Relaxed surfaces of Zn2RhFe3O8 (R-3m)

Miller indices refer to the conventional cell with roughly a = 6.0 Å, c = 14.6 Å. A slab's termination, or an adsorbate's site, needn't be the most stable one. Unless it was free, the lattice is the bulk crystal's, which may come from another functional.

A (01-12) slab with O2H added as an adsorbate (Fe24HO66Rh8Zn16, net moment 1 μB), relaxed in r2SCAN+U with the first 30 atoms held:
115
Lattice="11.9541 0 0 0 11.972 0 0 0 22.7991" pbc="T T F"
Zn 1.513 0.007 6.596
Zn 7.492 5.979 6.596
O 3.245 0.001 6.919
O 11.737 0.001 6.929
O 3.175 2.916 6.886
O 11.797 2.915 6.871
O 5.822 3.073 6.872
O 9.153 3.068 6.887
O 5.762 5.984 6.93
O 9.223 5.984 6.92
O 5.819 8.901 6.871
O 9.152 8.902 6.886
O 3.177 9.054 6.888
O 11.799 9.058 6.873
O 5.79 0.001 7.041
Fe 4.629 1.582 7.048
Fe 10.355 1.585 7.049
Fe 4.378 4.4 7.049
Fe 10.605 4.406 7.049
O 11.768 5.988 7.041
Fe 4.378 7.567 7.049
Fe 10.603 7.57 7.048
Fe 4.625 10.391 7.048
Fe 10.355 10.388 7.048
O 3.225 5.985 7.084
O 9.201 11.97 7.085
Zn 7.479 2.948 7.871
Zn 1.499 3.041 7.87
Zn 1.501 8.933 7.868
Zn 7.475 9.026 7.868
Fe 8.932 0.004 9.026
Rh 11.921 0.003 9.047
O 4.482 1.382 9.015
O 10.417 1.396 9.043
O 4.462 4.604 9.026
O 10.469 4.584 9.026
Fe 2.945 5.981 9.013
Rh 5.983 5.981 9.029
O 4.459 7.36 9.023
O 10.46 7.375 9.019
O 4.479 10.585 9.019
O 10.414 10.589 9.036
Rh 5.972 -0.001 9.078
O 1.513 1.364 9.069
O 7.472 1.403 9.125
O 1.503 4.58 9.122
O 7.522 4.618 9.086
Rh 0 5.984 9.069
Fe 9.008 5.978 9.127
O 7.523 7.346 9.086
O 1.503 7.391 9.115
O 1.517 10.618 9.076
O 7.475 10.566 9.125
Fe 3.014 11.967 9.121
Zn 4.498 2.996 10.128
Zn 4.489 8.963 10.115
Zn 10.475 8.984 10.135
Zn 10.529 2.988 10.188
O 6.176 5.972 11.026
O 0.097 0.014 11.068
O 2.869 0.011 11.092
Fe 1.455 1.513 11.145
Fe 7.42 1.516 11.103
Fe 1.439 4.473 11.134
O 0.119 5.987 11.135
O 2.855 6.002 11.121
O 8.908 5.98 11.119
Fe 1.431 7.484 11.115
Fe 7.399 10.452 11.103
O 6.078 0.003 11.179
O 2.902 2.996 11.236
O 6.106 3.03 11.197
Fe 7.543 4.501 11.245
Fe 7.526 7.453 11.236
O 6.087 8.927 11.185
O 0.127 8.999 11.182
O 2.858 8.972 11.227
Fe 1.476 10.524 11.215
O 8.765 11.971 11.184
O 8.859 2.945 11.264
O 0.142 3.001 11.283
O 8.838 9.016 11.251
Zn 4.62 5.913 12.094
Zn 10.468 0.029 12.323
Zn 4.387 0.014 12.373
Zn 10.471 5.955 12.409
O 1.51 1.672 13.103
O 1.595 4.44 13.145
Fe 5.789 8.815 13.141
O 1.472 10.276 13.145
Rh 9.016 3.021 13.229
Fe 5.823 3.125 13.161
O 7.406 4.29 13.174
O 1.501 7.641 13.188
O 7.398 7.678 13.164
Rh 9.003 8.939 13.211
Rh 3.014 9.007 13.184
Fe 11.854 9.042 13.159
O 4.495 1.715 13.326
O 7.384 1.733 13.267
Rh 2.918 2.948 13.261
O 10.522 7.661 13.311
O 7.389 10.218 13.253
O 4.554 10.288 13.312
O 10.468 10.332 13.336
O 10.486 1.656 13.382
O 10.531 4.284 13.361
O 4.366 4.421 13.387
O 4.361 7.458 13.352
Fe 11.926 2.934 13.492
Zn 2.545 6.065 13.479
Zn 7.537 11.959 13.55
O 2.255 2.892 15.278
O 0.8 3.018 15.306
H 2.51 3.716 15.719

A (01-12) slab with O2H added as an adsorbate (Fe24HO66Rh8Zn16, net moment 1 μB), relaxed in r2SCAN+U with the first 30 atoms held:
115
Lattice="11.9541 0 0 0 11.972 0 0 0 22.7991" pbc="T T F"
Zn 1.513 0.007 6.596
Zn 7.492 5.979 6.596
O 3.245 0.001 6.919
O 11.737 0.001 6.929
O 3.175 2.916 6.886
O 11.797 2.915 6.871
O 5.822 3.073 6.872
O 9.153 3.068 6.887
O 5.762 5.984 6.93
O 9.223 5.984 6.92
O 5.819 8.901 6.871
O 9.152 8.902 6.886
O 3.177 9.054 6.888
O 11.799 9.058 6.873
O 5.79 0.001 7.041
Fe 4.629 1.582 7.048
Fe 10.355 1.585 7.049
Fe 4.378 4.4 7.049
Fe 10.605 4.406 7.049
O 11.768 5.988 7.041
Fe 4.378 7.567 7.049
Fe 10.603 7.57 7.048
Fe 4.625 10.391 7.048
Fe 10.355 10.388 7.048
O 3.225 5.985 7.084
O 9.201 11.97 7.085
Zn 7.479 2.948 7.871
Zn 1.499 3.041 7.87
Zn 1.501 8.933 7.868
Zn 7.475 9.026 7.868
Fe 8.935 0 9.013
Rh 11.952 0.002 9.037
O 4.489 1.385 9.019
O 10.436 1.388 9.039
O 4.445 4.597 9.027
O 10.455 4.592 9.023
Fe 2.934 5.993 9.018
Rh 5.949 5.984 9.049
O 4.446 7.375 9.024
O 10.448 7.372 9.018
O 4.483 10.584 9.022
O 10.434 10.593 9.03
Fe 3.024 0.001 9.132
O 1.535 1.371 9.095
O 7.489 1.4 9.125
O 1.491 4.577 9.119
O 7.491 4.617 9.086
Fe 8.983 5.981 9.103
Rh 11.947 5.988 9.071
O 7.494 7.348 9.078
O 1.484 7.403 9.141
O 1.539 10.61 9.09
O 7.49 10.569 9.128
Rh 5.981 11.97 9.073
Zn 4.53 3.002 10.123
Zn 4.496 8.966 10.132
Zn 10.484 8.983 10.123
Zn 10.526 2.991 10.168
O 0.188 -0.001 11.039
O 2.906 0.002 11.118
O 6.097 -0.001 11.148
Fe 7.44 1.488 11.12
Fe 1.447 4.497 11.124
O 0.106 5.995 11.146
O 2.84 6 11.08
O 6.075 5.977 11.07
O 8.838 5.989 11.079
Fe 7.417 10.467 11.125
Fe 1.511 1.5 11.22
O 2.905 2.998 11.244
O 6.122 2.981 11.202
O 8.856 2.982 11.245
Fe 7.457 4.517 11.21
Fe 7.444 7.45 11.207
Fe 1.467 7.464 11.169
O 0.123 9.007 11.2
O 6.101 8.969 11.188
O 8.845 8.99 11.241
Fe 1.539 10.486 11.239
O 8.827 11.969 11.173
O 0.138 2.971 11.277
O 2.874 8.943 11.271
Zn 10.615 0.053 12.167
Zn 4.437 5.975 12.29
Zn 10.378 6.032 12.277
Zn 4.457 11.954 12.385
O 1.607 4.367 13.086
O 7.45 7.689 13.144
O 7.535 1.62 13.217
O 1.539 1.725 13.177
Rh 3.069 2.978 13.2
Fe 5.939 3.021 13.181
Rh 9.017 3.018 13.2
O 7.458 4.272 13.155
Fe 5.879 8.903 13.169
Rh 3.016 8.959 13.233
Rh 8.999 8.956 13.199
Fe 11.79 9.105 13.152
O 1.438 10.235 13.175
O 7.483 10.321 13.206
O 4.537 1.675 13.342
O 4.533 4.316 13.314
O 10.491 4.367 13.281
O 1.401 7.63 13.254
O 4.503 7.604 13.346
O 10.529 7.654 13.338
O 4.515 10.264 13.319
O 10.441 1.584 13.369
Fe 11.91 2.915 13.381
O 10.377 10.46 13.368
Zn 8.436 11.937 13.487
Zn 1.147 5.949 13.988
H 11.042 4.931 14.634
O 0.244 3.566 15.219
O 11.865 4.987 15.242

A (01-12) slab with O2H added as an adsorbate (Fe24HO66Rh8Zn16, net moment 1 μB), relaxed in r2SCAN+U with the first 30 atoms held:
115
Lattice="11.9541 0 0 0 11.972 0 0 0 22.7991" pbc="T T F"
Zn 1.513 0.007 6.596
Zn 7.492 5.979 6.596
O 3.245 0.001 6.919
O 11.737 0.001 6.929
O 3.175 2.916 6.886
O 11.797 2.915 6.871
O 5.822 3.073 6.872
O 9.153 3.068 6.887
O 5.762 5.984 6.93
O 9.223 5.984 6.92
O 5.819 8.901 6.871
O 9.152 8.902 6.886
O 3.177 9.054 6.888
O 11.799 9.058 6.873
O 5.79 0.001 7.041
Fe 4.629 1.582 7.048
Fe 10.355 1.585 7.049
Fe 4.378 4.4 7.049
Fe 10.605 4.406 7.049
O 11.768 5.988 7.041
Fe 4.378 7.567 7.049
Fe 10.603 7.57 7.048
Fe 4.625 10.391 7.048
Fe 10.355 10.388 7.048
O 3.225 5.985 7.084
O 9.201 11.97 7.085
Zn 7.479 2.948 7.871
Zn 1.499 3.041 7.87
Zn 1.501 8.933 7.868
Zn 7.475 9.026 7.868
Fe 8.95 0 9.02
O 4.487 1.381 9.02
O 10.427 1.394 9.042
O 4.449 4.596 9.024
O 10.459 4.591 9.023
Fe 2.939 5.992 9.013
Rh 5.953 5.985 9.046
O 4.45 7.376 9.022
O 10.453 7.373 9.018
O 4.482 10.59 9.023
O 10.427 10.586 9.034
Fe 3.011 0.002 9.133
Rh 11.936 0.002 9.055
O 1.522 1.369 9.099
O 7.489 1.399 9.114
O 1.496 4.578 9.111
O 7.496 4.618 9.08
Fe 8.988 5.982 9.095
Rh 11.952 5.988 9.068
O 7.498 7.349 9.073
O 1.491 7.401 9.131
O 1.528 10.613 9.092
O 7.49 10.57 9.118
Rh 5.98 11.97 9.078
Zn 4.519 3.001 10.123
Zn 4.494 8.968 10.13
Zn 10.493 8.98 10.136
Zn 10.526 2.992 10.177
O 2.88 0.006 11.113
Fe 7.443 1.51 11.083
Fe 1.457 4.493 11.115
O 0.121 5.994 11.14
O 2.852 5.998 11.066
O 6.081 5.979 11.065
O 8.85 5.989 11.069
Fe 7.429 10.45 11.091
O 0.122 11.969 11.076
O 6.104 0 11.174
Fe 1.465 1.487 11.22
O 2.897 2.983 11.242
O 6.122 2.996 11.188
Fe 7.467 4.525 11.207
Fe 7.457 7.446 11.209
Fe 1.485 7.463 11.155
O 0.142 8.986 11.19
O 6.106 8.962 11.178
Fe 1.503 10.497 11.235
O 8.792 11.97 11.181
O 0.144 2.988 11.27
O 8.856 2.979 11.254
O 2.878 8.954 11.269
O 8.852 8.995 11.251
Zn 10.502 0.027 12.3
Zn 4.439 5.976 12.27
Zn 10.393 6.026 12.261
Zn 4.418 11.958 12.373
O 7.464 4.297 13.146
O 1.622 4.372 13.076
O 7.458 7.672 13.138
O 1.553 1.724 13.176
Rh 3.067 2.975 13.197
Rh 9.041 3.042 13.209
Fe 5.922 3.077 13.167
O 1.44 7.618 13.249
Fe 5.87 8.862 13.158
Rh 9.034 8.929 13.209
Rh 3.038 8.96 13.229
Fe 11.846 9.066 13.155
O 1.479 10.237 13.166
O 7.454 10.232 13.249
O 4.548 1.681 13.33
O 7.482 1.719 13.258
O 4.512 4.337 13.317
O 10.511 4.382 13.286
O 10.548 7.631 13.33
O 4.537 10.268 13.31
O 10.494 1.653 13.356
Fe 11.935 2.933 13.389
O 4.501 7.58 13.355
O 10.466 10.359 13.358
Zn 7.782 11.957 13.541
Zn 1.179 5.948 13.996
H 11.062 4.947 14.638
O 0.273 3.587 15.23
O 11.887 5.007 15.244
